Relaxed surfaces of Zn7Mo9Al20 (C2/m)

Miller indices refer to the conventional cell with roughly a = 40.3 Å, b = 5.3 Å, c = 4.9 Å, beta = 95.0°. A slab's termination, or an adsorbate's site, needn't be the most stable one. Unless it was free, the lattice is the bulk crystal's, which may come from another functional.

A (100) slab (20 Al, 9 Mo and 7 Zn atoms), relaxed in r2SCAN:
36
Lattice="4.9189 0 0 0 5.3318 0 0 0 32.5274" pbc="T T F"
Zn 0.903 0 7.103
Al 3.3 1.373 7.254
Al 3.3 3.959 7.254
Mo 0.801 2.666 7.481
Al 1.829 1.324 9.509
Al 1.829 4.008 9.509
Mo 4.3 0 9.554
Al 4.282 2.666 9.563
Zn 2.869 0 11.781
Al 0.426 1.327 11.796
Mo 2.886 2.666 11.794
Al 0.426 4.004 11.796
Mo 1.44 0 14.025
Al 3.9 1.333 14.026
Zn 1.44 2.666 14.03
Al 3.9 3.999 14.026
Zn 0 0 16.264
Al 2.459 1.332 16.264
Mo 0 2.666 16.264
Al 2.459 4 16.264
Mo 3.479 0 18.502
Al 1.019 1.333 18.501
Zn 3.479 2.666 18.498
Al 1.019 3.999 18.501
Zn 2.05 0 20.746
Al 4.493 1.327 20.732
Mo 2.033 2.666 20.734
Al 4.493 4.004 20.732
Mo 0.619 0 22.973
Al 3.09 1.324 23.018
Al 0.637 2.666 22.964
Al 3.09 4.008 23.018
Mo 4.118 2.666 25.047
Al 1.619 1.373 25.274
Al 1.619 3.959 25.274
Zn 4.016 0 25.424

A (201) slab (60 Al, 27 Mo and 21 Zn atoms), relaxed in r2SCAN with the first 40 atoms held:
108
Lattice="5.3318 0 0 -2.6659 21.2294 0 0 0 28.3544" pbc="T T F"
Mo 0 19.412 11.725
Zn 2.666 19.462 11.708
Al 1.333 0.66 11.96
Al 3.999 0.66 11.96
Zn 0 3.092 12.213
Mo 2.666 3.092 12.213
Al 1.333 5.523 12.467
Al 3.999 5.523 12.467
Zn 0 7.951 12.718
Mo 2.666 8.001 12.701
Al 1.325 10.418 12.988
Al 4.007 10.418 12.988
Zn 0 12.883 13.236
Mo 2.666 12.849 13.281
Al -1.336 15.3 13.504
Al 1.336 15.3 13.504
Al 0 17.773 13.774
Mo 2.666 17.755 13.776
Al -1.336 20.237 14.042
Al 1.336 20.237 14.042
Mo 0 1.416 14.295
Zn 2.666 1.436 14.305
Al 1.332 3.865 14.548
Al 4 3.865 14.548
Mo 0 6.314 14.801
Zn 2.666 6.293 14.791
Al 1.33 8.722 15.053
Al 4.002 8.722 15.053
Mo 0 11.204 15.319
Al 2.666 11.186 15.322
Al -1.33 13.659 15.592
Al 1.33 13.659 15.592
Mo 0 16.11 15.815
Zn 2.666 16.076 15.86
Al -1.341 18.541 16.108
Al 1.341 18.541 16.108
Mo 0 20.958 16.395
Zn 2.666 21.008 16.378
Al 1.333 2.206 16.629
Al 3.999 2.206 16.629
Zn 0 1.837 7.349
Al -1.326 20.714 7.264
Al 1.326 20.714 7.264
Mo 2.666 1.657 7.718
Al 1.371 4.085 7.83
Al 3.961 4.085 7.83
Zn 0 6.577 7.888
Mo 2.666 6.44 8.203
Al 1.376 8.9 8.288
Al 3.956 8.9 8.288
Zn 0 11.421 8.388
Mo 2.666 11.269 8.75
Al -1.382 13.745 8.779
Al 1.382 13.745 8.779
Al 0 16.175 8.931
Mo 2.666 16.148 9.255
Al -1.352 18.627 9.253
Al 1.352 18.627 9.253
Zn 0 21.056 9.636
Mo 2.666 21.11 9.614
Al 1.339 2.34 9.887
Al 3.993 2.34 9.887
Mo 0 4.783 10.142
Zn 2.666 4.749 10.166
Al 1.331 7.181 10.363
Al 4.001 7.181 10.363
Mo 0 9.642 10.659
Al 2.666 9.628 10.663
Al -1.327 12.082 10.887
Al 1.327 12.082 10.887
Mo 0 14.532 11.166
Zn 2.666 14.464 11.193
Al -1.34 16.966 11.402
Al 1.34 16.966 11.402
Mo 2.666 4.642 16.898
Zn 0 4.654 16.884
Al 1.332 7.094 17.155
Al 3.999 7.094 17.155
Zn 0 9.545 17.372
Mo 2.666 9.55 17.376
Al -1.326 11.989 17.687
Al 1.326 11.989 17.687
Mo 2.666 14.406 17.937
Zn 0 14.472 17.903
Al -1.339 16.861 18.201
Al 1.339 16.861 18.201
Al 0 19.324 18.424
Mo 2.666 19.303 18.423
Al 1.35 0.572 18.72
Al 3.982 0.572 18.72
Mo 0 2.972 18.921
Zn 2.666 3.135 19.21
Al 1.285 5.429 19.233
Al 4.047 5.429 19.233
Mo 0 7.877 19.324
Zn 2.666 7.781 19.652
Al -1.283 10.248 19.738
Al 1.283 10.248 19.738
Mo 0 12.774 19.85
Al 2.666 12.694 20.156
Al -1.285 15.177 20.296
Al 1.285 15.177 20.296
Mo 0 17.66 20.338
Zn 2.666 17.513 20.683
Al -1.282 20.027 20.766
Al 1.282 20.027 20.766
Mo 2.666 1.179 20.878
Zn 0 1.129 21.006
